In2AgP (Cmcm)

This crystal was built from Na2AgP (Cmcm; itself a constructed crystal) by replacing Na by In.

Method
PBEsol: plane-wave DFT (VASP), gave the structure
PET-OMAD-S: machine-learned potential, relaxed for itself
MS-PBEl: meta-GGA DFT (VASP), relaxed for itself

Computing times, on virtual CPUs of a shared Intel Xeon server
Method | k-points | One run
PBEsol (VASP) | 7×7×7 | 4 min on 1 CPU
MS-PBEl (VASP) | 7×7×7 | 2.8 min on 4 CPUs
HSE06 (VASP) | 4×4×4 | 15 min on 16 CPUs
PET-OMAD-S | n/a | under 1 s on 1 CPU
One run is the wall time to compute the 8-atom cell from scratch, at fixed geometry with those k-points, plus any analysis of its bands, orbitals and charges, which differs between methods.

The cell's proportions changed by 43% as it relaxed. A machine-learned potential finds that this structure, once disturbed, distorts and gains at least 55 meV per atom. The formation energy's elemental references include orthorhombic P. MS-PBEl is a meta-GGA “made simple”, meant for molecules on metals. The density of states is a broadened average over interpolated bands, and can be 20% or more from the value at the Fermi level itself.

Structure
The crystal is orthorhombic (Cmcm). Its primitive cell in POSCAR format:
In2AgP
1.0
5.1801 -2.9696 0
5.1801 2.9696 0
0 0 5.5515
In P Ag
4 2 2
Direct
0.8564 0.5004 0.25
0.1436 0.4996 0.75
0.5004 0.8564 0.75
0.4996 0.1436 0.25
0.3399 0.6601 0.25
0.6601 0.3399 0.75
0 0 0
0 0 0.5

Properties
Property | PBEsol | PET-OMAD-S | MS-PBEl
Formation energy (eV/atom) | 0.114 | 0.102 | 0.163
Volume per atom (Å³) | 21.35 | 21.12 | 22.46
Density of states at E_F (states/eV per atom) | 0.42 | n/a | 0.40

It has no band gap in PBEsol. r2SCAN in the program VASP has no result, as its relaxation didn't settle in 14 steps.

Stability
At 0 K, PET-OMAD-S finds it unstable, with imaginary vibration at the zone centre (down to 52i cm⁻¹). In PBEsol it is unstable against its elements.